Relaxed structures: Fm-3m Al(100) on Pna21 CdP2(100)

18 cells of Al(100) on 5 of CdP2(100), with [010] along [012]; the film is strained by +1.2% and −3.1% in the plane and +1.3% along its normal. The learned potential PET-MAD placed the film on the substrate, for up to three pairs of terminations. DFT then relaxed up to 6 Å on each side of the interface, with the rest of the substrate held and the rest of the film rigid, and the same atoms of each slab alone.

The interface (Al108Cd40P80), relaxed in r2SCAN+rVV10:
228
Lattice="-10.3401 5.4024 0 -5.1701 -10.8047 0 0 0 43.2" pbc="T T F"
P -5.818 -8.306 6.556
P -10.988 -2.904 6.556
P -5.818 -2.904 6.556
P -10.988 2.499 6.556
P -5.818 2.499 6.556
Cd -12.715 -4.758 6.841
Cd -7.545 -4.758 6.841
Cd -2.375 -4.758 6.841
Cd -7.545 0.645 6.841
Cd -2.375 0.645 6.841
P -12.099 -6.962 7.848
P -6.929 -6.962 7.848
P -12.099 -1.56 7.848
P -6.929 -1.56 7.848
P -1.759 -1.56 7.848
P -4.46 -9.308 8
P -9.63 -3.906 8
P -4.46 -3.906 8
P -9.63 1.497 8
P -4.46 1.497 8
P -8.552 -7.787 9.107
P -13.722 -2.385 9.107
P -8.552 -2.385 9.107
P -3.382 -2.385 9.107
P -8.552 3.017 9.107
Cd -10.326 -5.959 9.447
Cd -5.156 -5.959 9.447
Cd -10.326 -0.557 9.447
Cd -5.156 -0.557 9.447
Cd -10.326 4.845 9.447
Cd -7.752 -8.645 11.34
Cd -12.922 -3.242 11.34
Cd -7.752 -3.242 11.34
Cd -2.582 -3.242 11.34
Cd -7.752 2.16 11.34
P -11.135 -5.085 11.675
P -5.965 -5.085 11.675
P -11.135 0.318 11.675
P -5.965 0.318 11.675
P -0.795 0.318 11.675
P -12.153 -6.628 12.799
P -6.983 -6.628 12.799
P -12.153 -1.226 12.799
P -6.983 -1.226 12.799
P -1.813 -1.226 12.799
P -14.738 -4.176 12.923
P -9.568 -4.176 12.923
P -4.398 -4.176 12.923
P -9.568 1.226 12.923
P -4.398 1.226 12.923
P -13.72 -5.72 14.047
P -8.55 -5.72 14.047
P -3.38 -5.72 14.047
P -8.55 -0.317 14.047
P -3.38 -0.317 14.047
Cd -10.337 -7.562 14.382
Cd -5.167 -7.562 14.382
Cd -10.337 -2.16 14.382
Cd -5.167 -2.16 14.382
Cd -10.337 3.242 14.382
Cd -12.922 -4.861 16.3
Cd -7.752 -4.861 16.3
Cd -2.582 -4.861 16.3
Cd -7.752 0.541 16.3
Cd -2.582 0.541 16.3
P -5.965 -8.421 16.635
P -11.135 -3.019 16.635
P -5.965 -3.019 16.635
P -11.135 2.384 16.635
P -5.965 2.384 16.635
P -12.153 -6.877 17.758
P -6.983 -6.877 17.758
P -12.153 -1.475 17.758
P -6.983 -1.475 17.758
P -1.813 -1.475 17.758
P -14.738 -3.927 17.883
P -9.568 -3.927 17.883
P -4.398 -3.927 17.883
P -9.568 1.475 17.883
P -4.398 1.475 17.883
P -8.55 -7.786 19.006
P -13.72 -2.384 19.006
P -8.55 -2.384 19.006
P -3.38 -2.384 19.006
P -8.55 3.019 19.006
Cd -10.337 -5.943 19.341
Cd -5.167 -5.944 19.341
Cd -10.337 -0.541 19.341
Cd -5.167 -0.541 19.341
Cd -10.337 4.861 19.341
Cd -7.662 -8.688 21.199
Cd -7.756 -3.258 21.231
Cd -12.935 -3.214 21.263
Cd -2.571 -3.185 21.286
Cd -7.783 2.152 21.259
P -11.173 -5.083 21.543
P -5.983 -5.076 21.561
P -11.14 0.345 21.599
P -5.965 0.341 21.553
P -0.714 0.292 21.637
P -6.995 -1.221 22.645
P -12.182 -6.624 22.676
P -7.031 -6.621 22.663
P -12.197 -1.179 22.721
P -4.341 1.224 22.748
P -9.576 -4.225 22.776
P -4.433 -4.129 22.805
P -1.79 -1.194 22.796
P -14.682 -4.165 22.894
P -9.559 1.211 22.875
P -3.453 -5.677 23.949
P -8.587 -0.423 23.922
P -8.511 -5.673 24.001
P -3.368 -0.229 24.039
P -13.633 -5.686 24.058
Cd -10.337 -7.624 24.155
Cd -10.444 -2.327 24.234
Cd -5.252 -7.55 24.255
Cd -5.289 -2.151 24.285
Cd -10.409 3.134 24.433
Al -12.35 -4.996 26.245
Al -2.839 1.126 26.207
Al -7.987 -0.423 26.332
Al -3.518 -5.085 26.365
Al -8.745 -6.863 26.451
Al -9.738 -4.076 26.509
Al -7.105 -3.156 26.524
Al -6.186 -5.885 26.563
Al -13.148 -2.402 26.616
Al -1.901 -1.497 26.643
Al -5.428 0.363 26.586
Al -11.36 1.297 26.618
Al -6.253 3.109 26.637
Al -9.741 4.89 26.638
Al -5.46 -8.702 26.668
Al -10.616 -1.361 26.728
Al -8.802 2.216 26.669
Al -4.435 -2.439 26.773
Al -10.533 -5.907 28.513
Al -7.967 -5.001 28.515
Al -7.112 -7.711 28.592
Al -4.505 -6.824 28.576
Al -5.368 -4.157 28.612
Al -13.988 -4.13 28.587
Al -11.407 -3.25 28.611
Al -8.806 -2.305 28.569
Al -6.252 -1.414 28.597
Al -12.293 -0.512 28.62
Al -3.651 -0.506 28.552
Al -9.652 0.386 28.592
Al -1.111 0.377 28.611
Al -7.089 1.276 28.604
Al -4.48 2.177 28.556
Al -7.945 4.036 28.562
Al -2.761 -3.269 28.671
Al -10.533 3.088 28.667
Al -5.365 -8.615 30.619
Al -8.83 -6.806 30.587
Al -6.25 -5.934 30.613
Al -12.254 -5.033 30.593
Al -3.658 -5.03 30.62
Al -9.663 -4.123 30.609
Al -7.091 -3.24 30.609
Al -13.127 -2.325 30.627
Al -4.514 -2.31 30.618
Al -10.538 -1.431 30.619
Al -1.937 -1.411 30.628
Al -7.95 -0.528 30.601
Al -5.359 0.383 30.616
Al -11.386 1.262 30.64
Al -2.79 1.293 30.61
Al -8.801 2.184 30.629
Al -6.218 3.08 30.602
Al -9.679 4.89 30.608
Al -7.092 -7.723 32.625
Al -4.507 -6.823 32.625
Al -10.538 -5.922 32.625
Al -7.953 -5.022 32.625
Al -13.985 -4.122 32.625
Al -5.368 -4.122 32.625
Al -11.4 -3.221 32.625
Al -2.783 -3.221 32.625
Al -8.815 -2.321 32.625
Al -6.23 -1.42 32.625
Al -12.262 -0.52 32.625
Al -3.645 -0.52 32.625
Al -9.677 0.38 32.625
Al -1.06 0.38 32.625
Al -7.092 1.281 32.625
Al -4.507 2.181 32.625
Al -10.538 3.082 32.625
Al -7.953 3.982 32.625
Al -5.372 -8.624 34.656
Al -8.818 -6.824 34.656
Al -6.233 -5.923 34.656
Al -12.265 -5.023 34.656
Al -3.648 -5.023 34.656
Al -9.68 -4.122 34.656
Al -7.095 -3.222 34.656
Al -13.127 -2.322 34.656
Al -4.51 -2.322 34.656
Al -10.542 -1.421 34.656
Al -1.925 -1.421 34.656
Al -7.957 -0.521 34.656
Al -5.372 0.38 34.656
Al -11.403 1.28 34.656
Al -2.787 1.28 34.656
Al -8.818 2.18 34.656
Al -6.233 3.081 34.656
Al -9.68 4.881 34.656
Al -7.094 -7.725 36.701
Al -4.509 -6.824 36.701
Al -10.541 -5.924 36.701
Al -7.956 -5.024 36.701
Al -13.988 -4.123 36.701
Al -5.371 -4.123 36.701
Al -11.402 -3.223 36.701
Al -2.786 -3.223 36.701
Al -8.817 -2.322 36.701
Al -6.232 -1.422 36.701
Al -12.264 -0.522 36.701
Al -3.647 -0.522 36.701
Al -9.679 0.379 36.701
Al -1.062 0.379 36.701
Al -7.094 1.279 36.701
Al -4.509 2.18 36.701
Al -10.541 3.08 36.701
Al -7.956 3.98 36.701

The strained slab of Fm-3m Al(100) alone (Al108), relaxed in r2SCAN+rVV10:
108
Lattice="-10.3401 5.4024 0 -5.1701 -10.8047 0 0 0 24" pbc="T T F"
Al -5.362 -8.62 6.928
Al -8.808 -6.82 6.928
Al -6.223 -5.919 6.928
Al -12.255 -5.019 6.928
Al -3.638 -5.019 6.928
Al -9.67 -4.118 6.928
Al -7.085 -3.218 6.928
Al -13.117 -2.318 6.928
Al -4.5 -2.318 6.928
Al -10.532 -1.417 6.928
Al -1.915 -1.417 6.928
Al -7.947 -0.517 6.928
Al -5.362 0.384 6.928
Al -11.393 1.284 6.928
Al -2.777 1.284 6.928
Al -8.808 2.184 6.928
Al -6.223 3.085 6.928
Al -9.67 4.886 6.928
Al -7.085 -7.72 8.976
Al -4.5 -6.82 8.976
Al -10.531 -5.919 8.976
Al -7.946 -5.019 8.976
Al -13.978 -4.119 8.976
Al -5.361 -4.119 8.976
Al -11.393 -3.218 8.976
Al -2.776 -3.218 8.976
Al -8.808 -2.318 8.976
Al -6.223 -1.417 8.976
Al -12.255 -0.517 8.976
Al -3.638 -0.517 8.976
Al -9.67 0.383 8.976
Al -1.053 0.383 8.976
Al -7.085 1.284 8.976
Al -4.5 2.184 8.976
Al -10.531 3.085 8.976
Al -7.946 3.985 8.976
Al -5.361 -8.62 11.009
Al -8.807 -6.82 11.009
Al -6.222 -5.919 11.009
Al -12.254 -5.019 11.009
Al -3.637 -5.019 11.009
Al -9.669 -4.118 11.009
Al -7.084 -3.218 11.009
Al -13.116 -2.318 11.009
Al -4.499 -2.318 11.009
Al -10.531 -1.417 11.009
Al -1.914 -1.417 11.009
Al -7.946 -0.517 11.009
Al -5.361 0.384 11.009
Al -11.392 1.284 11.009
Al -2.776 1.284 11.009
Al -8.807 2.184 11.009
Al -6.222 3.085 11.009
Al -9.669 4.886 11.009
Al -7.083 -7.72 13.015
Al -4.498 -6.819 13.015
Al -10.53 -5.919 13.015
Al -7.945 -5.019 13.015
Al -13.977 -4.118 13.015
Al -5.36 -4.118 13.015
Al -11.392 -3.218 13.015
Al -2.775 -3.218 13.015
Al -8.807 -2.318 13.015
Al -6.222 -1.417 13.015
Al -12.253 -0.517 13.015
Al -3.637 -0.517 13.015
Al -9.668 0.384 13.015
Al -1.052 0.384 13.015
Al -7.083 1.284 13.015
Al -4.498 2.184 13.015
Al -10.53 3.085 13.015
Al -7.945 3.985 13.015
Al -5.363 -8.621 15.046
Al -8.81 -6.82 15.046
Al -6.225 -5.92 15.046
Al -12.257 -5.02 15.046
Al -3.64 -5.02 15.046
Al -9.671 -4.119 15.046
Al -7.087 -3.219 15.046
Al -13.118 -2.318 15.046
Al -4.501 -2.318 15.046
Al -10.533 -1.418 15.046
Al -1.916 -1.418 15.046
Al -7.948 -0.518 15.046
Al -5.363 0.383 15.046
Al -11.395 1.283 15.046
Al -2.778 1.283 15.046
Al -8.81 2.184 15.046
Al -6.225 3.084 15.046
Al -9.672 4.885 15.046
Al -7.086 -7.722 17.091
Al -4.501 -6.821 17.091
Al -10.532 -5.921 17.091
Al -7.947 -5.02 17.091
Al -13.979 -4.12 17.091
Al -5.362 -4.12 17.091
Al -11.394 -3.22 17.091
Al -2.777 -3.22 17.091
Al -8.809 -2.319 17.091
Al -6.224 -1.419 17.091
Al -12.256 -0.518 17.091
Al -3.639 -0.518 17.091
Al -9.671 0.382 17.091
Al -1.054 0.382 17.091
Al -7.086 1.282 17.091
Al -4.501 2.183 17.091
Al -10.532 3.083 17.091
Al -7.947 3.984 17.091
